Relaxed structures from a DFT study of CCHC adsorbed on Rh(111)

They can include metastable forms and reference structures, such as a clean host or a free molecule. Learned potentials proposed many of the starting structures, and made any amorphous part.

A slab (C3HRh64), relaxed in rev-vdW-DF2 with the first 32 atoms held:
68
Lattice="10.7803 0 0 -5.3901 9.336 0 0 0 22.5" pbc="T T F"
Rh 0 1.556 6
Rh 2.695 1.556 6
Rh 5.39 1.556 6
Rh 8.085 1.556 6
Rh -1.347 3.89 6
Rh 1.347 3.89 6
Rh 4.043 3.89 6
Rh 6.738 3.89 6
Rh -2.695 6.224 6
Rh 0 6.224 6
Rh 2.695 6.224 6
Rh 5.39 6.224 6
Rh -4.043 8.558 6
Rh -1.348 8.558 6
Rh 1.348 8.558 6
Rh 4.043 8.558 6
Rh 1.347 0.778 8.2
Rh 4.043 0.778 8.2
Rh 6.738 0.778 8.2
Rh 9.433 0.778 8.2
Rh 0 3.112 8.2
Rh 2.695 3.112 8.2
Rh 5.39 3.112 8.2
Rh 8.085 3.112 8.2
Rh -1.347 5.446 8.2
Rh 1.347 5.446 8.2
Rh 4.043 5.446 8.2
Rh 6.738 5.446 8.2
Rh -2.695 7.78 8.2
Rh 0 7.78 8.2
Rh 2.695 7.78 8.2
Rh 5.39 7.78 8.2
Rh 2.702 0.012 10.346
Rh 10.765 0.011 10.345
Rh 6.738 6.99 10.347
Rh 1.344 2.322 10.382
Rh 4.048 2.331 10.358
Rh 6.736 2.321 10.363
Rh 9.424 2.332 10.354
Rh -2.696 4.668 10.359
Rh -0.006 4.678 10.373
Rh 2.691 4.678 10.367
Rh 5.379 4.67 10.357
Rh -1.352 7.027 10.381
Rh 1.344 7.011 10.369
Rh 4.043 7.026 10.391
Rh -0.01 9.334 10.386
Rh 2.698 9.335 10.389
Rh 5.409 1.58 12.529
Rh 8.048 1.584 12.53
Rh -1.351 3.897 12.543
Rh 1.339 3.934 12.536
Rh 4.028 3.898 12.536
Rh 6.728 3.888 12.525
Rh -2.691 6.168 12.522
Rh 5.383 6.169 12.524
Rh -0.012 6.254 12.545
Rh 2.692 6.253 12.54
Rh -4.045 8.449 12.482
Rh -0.009 1.634 12.607
Rh 2.683 1.637 12.611
Rh 1.34 8.566 12.561
Rh -1.358 8.575 12.717
Rh 4.043 8.577 12.718
C 0.138 0.11 13.817
C 2.549 0.109 13.818
C -4.047 9.051 14.536
H -4.049 8.353 15.38

A slab (C3HRh64), relaxed in rev-vdW-DF2 with the first 32 atoms held:
68
Lattice="10.7803 0 0 -5.3901 9.336 0 0 0 22.5" pbc="T T F"
Rh 0 1.556 6
Rh 2.695 1.556 6
Rh 5.39 1.556 6
Rh 8.085 1.556 6
Rh -1.347 3.89 6
Rh 1.347 3.89 6
Rh 4.043 3.89 6
Rh 6.738 3.89 6
Rh -2.695 6.224 6
Rh 0 6.224 6
Rh 2.695 6.224 6
Rh 5.39 6.224 6
Rh -4.043 8.558 6
Rh -1.348 8.558 6
Rh 1.348 8.558 6
Rh 4.043 8.558 6
Rh 1.347 0.778 8.2
Rh 4.043 0.778 8.2
Rh 6.738 0.778 8.2
Rh 9.433 0.778 8.2
Rh 0 3.112 8.2
Rh 2.695 3.112 8.2
Rh 5.39 3.112 8.2
Rh 8.085 3.112 8.2
Rh -1.347 5.446 8.2
Rh 1.347 5.446 8.2
Rh 4.043 5.446 8.2
Rh 6.738 5.446 8.2
Rh -2.695 7.78 8.2
Rh 0 7.78 8.2
Rh 2.695 7.78 8.2
Rh 5.39 7.78 8.2
Rh -1.346 7.008 10.341
Rh 0.005 0.003 10.389
Rh 8.09 0.006 10.372
Rh -1.346 2.345 10.394
Rh 1.339 2.334 10.37
Rh 4.034 2.329 10.362
Rh 6.738 2.328 10.361
Rh -0.013 4.676 10.378
Rh 2.683 4.673 10.362
Rh 5.388 4.672 10.361
Rh 8.085 4.653 10.359
Rh 1.341 7.01 10.359
Rh 4.034 7.011 10.361
Rh 6.721 7.019 10.356
Rh -2.7 9.327 10.381
Rh 0.003 9.332 10.359
Rh 5.38 1.536 12.528
Rh 2.68 1.595 12.535
Rh 8.08 1.57 12.538
Rh 6.682 3.846 12.525
Rh 1.369 3.872 12.537
Rh 4.033 3.885 12.527
Rh -2.825 6.161 12.511
Rh 2.667 6.231 12.535
Rh 5.308 6.212 12.526
Rh 1.333 8.557 12.523
Rh 4.046 8.559 12.542
Rh -0.004 1.562 12.554
Rh 0.032 6.214 12.619
Rh -1.345 8.595 12.619
Rh -1.351 3.905 12.735
Rh -4.049 8.557 12.738
C -1.355 5.622 13.856
C -2.561 7.705 13.855
C -2.313 6.458 14.563
H -2.912 6.111 15.411
